Relaxed surfaces of BaSbCs (P4/nmm)

Miller indices refer to the conventional cell with roughly a = 5.7 Å, c = 8.8 Å. A slab's termination, or an adsorbate's site, needn't be the most stable one. Unless it was free, the lattice is the bulk crystal's, which may come from another functional.

A (001) slab (4 Ba, 4 Cs and 4 Sb atoms), relaxed in r2SCAN+rVV10:
12
Lattice="5.7736 0 0 0 5.7736 0 0 0 31.704" pbc="T T F"
Cs 4.33 4.33 7.995
Sb 1.443 1.443 9.407
Ba 4.33 1.443 11.336
Ba 1.443 4.33 11.336
Sb 4.33 4.33 13.23
Cs 1.443 1.443 14.7
Cs 4.33 4.33 17.004
Sb 1.443 1.443 18.474
Ba 4.33 1.443 20.368
Ba 1.443 4.33 20.368
Sb 4.33 4.33 22.297
Cs 1.443 1.443 23.709

A (103) slab (10 Ba, 10 Cs and 10 Sb atoms), relaxed in r2SCAN+rVV10:
30
Lattice="5.7736 0 0 0 19.4245 0 0 0 28.8192" pbc="T T F"
Ba 4.33 7.794 7.998
Cs 1.443 1.506 8.076
Sb 4.33 4.414 8.327
Sb 1.443 8.86 9.65
Ba 1.443 5.415 9.812
Cs 4.33 11.444 10.146
Cs 1.443 15.761 10.695
Sb 4.33 18.667 10.838
Ba 4.33 2.691 11.24
Ba 1.443 0.183 12.531
Cs 4.33 6.665 12.613
Sb 1.443 3.618 12.871
Cs 1.443 10.174 13.309
Sb 4.33 13.551 13.276
Ba 4.33 16.994 13.85
Ba 1.443 14.369 14.969
Cs 4.33 1.765 15.51
Sb 1.443 17.812 15.544
Sb 4.33 8.321 15.948
Cs 1.443 5.274 16.206
Ba 4.33 11.756 16.288
Ba 1.443 9.248 17.579
Sb 1.443 12.696 17.982
Cs 4.33 15.602 18.124
Cs 1.443 0.495 18.673
Ba 4.33 6.523 19.007
Sb 4.33 3.079 19.169
Sb 1.443 7.525 20.492
Cs 4.33 10.433 20.743
Ba 1.443 4.145 20.821

A (102) slab (10 Ba, 10 Cs and 10 Sb atoms), relaxed in r2SCAN+rVV10:
30
Lattice="5.7736 0 0 0 14.5134 0 0 0 32.1192" pbc="T T F"
Ba 4.33 13.374 7.66
Sb 4.33 10.072 8.49
Cs 1.443 7.313 8.632
Sb 1.443 0.168 9.11
Cs 4.33 2.813 9.087
Ba 1.443 11.319 9.809
Ba 4.33 8.797 11.64
Sb 4.33 5.319 11.844
Cs 1.443 2.111 12.477
Cs 4.33 12.996 12.464
Sb 1.443 9.971 13.067
Ba 1.443 6.495 13.315
Ba 4.33 4.165 15.125
Sb 4.33 0.723 15.506
Cs 4.33 8.463 15.999
Cs 1.443 12.109 16.12
Sb 1.443 5.336 16.613
Ba 1.443 1.894 16.994
Ba 4.33 14.077 18.804
Sb 4.33 10.601 19.052
Cs 4.33 3.948 19.642
Cs 1.443 7.576 19.655
Sb 1.443 0.739 20.276
Ba 1.443 11.775 20.479
Ba 4.33 9.254 22.31
Cs 1.443 3.246 23.032
Sb 4.33 5.891 23.01
Cs 4.33 13.259 23.488
Sb 1.443 10.5 23.629
Ba 1.443 7.198 24.46

A (101) slab (6 Ba, 6 Cs and 6 Sb atoms), relaxed in r2SCAN+rVV10:
18
Lattice="5.7736 0 0 0 10.5184 0 0 0 29.6858" pbc="T T F"
Cs 4.33 0.163 8.415
Ba 4.33 6.401 8.435
Sb 1.443 8.045 9.39
Sb 4.33 3.439 10.192
Ba 1.443 5.003 11.063
Cs 1.443 0.56 11.832
Cs 4.33 7.617 12.957
Ba 4.33 3.368 13.624
Sb 1.443 4.981 14.603
Sb 4.33 0.21 15.083
Ba 1.443 1.822 16.062
Cs 1.443 8.092 16.729
Cs 4.33 4.631 17.854
Ba 4.33 0.188 18.623
Sb 1.443 1.752 19.494
Sb 4.33 7.664 20.296
Cs 1.443 5.028 21.27
Ba 1.443 9.308 21.25

A (001) slab (6 Ba, 6 Cs and 6 Sb atoms), relaxed in r2SCAN+rVV10 with the first 6 atoms held:
18
Lattice="5.7736 0 0 0 5.7736 0 0 0 40.4961" pbc="T T F"
Cs 4.33 4.33 16.982
Sb 1.443 1.443 18.402
Ba 4.33 1.443 20.248
Ba 1.443 4.33 20.248
Sb 4.33 4.33 22.094
Cs 1.443 1.443 23.514
Cs 4.33 4.33 7.96
Sb 1.443 1.443 9.37
Ba 4.33 1.443 11.298
Ba 1.443 4.33 11.298
Sb 4.33 4.33 13.193
Cs 1.443 1.443 14.64
Cs 4.33 4.33 25.856
Sb 1.443 1.443 27.303
Ba 4.33 1.443 29.198
Ba 1.443 4.33 29.198
Sb 4.33 4.33 31.126
Cs 1.443 1.443 32.536
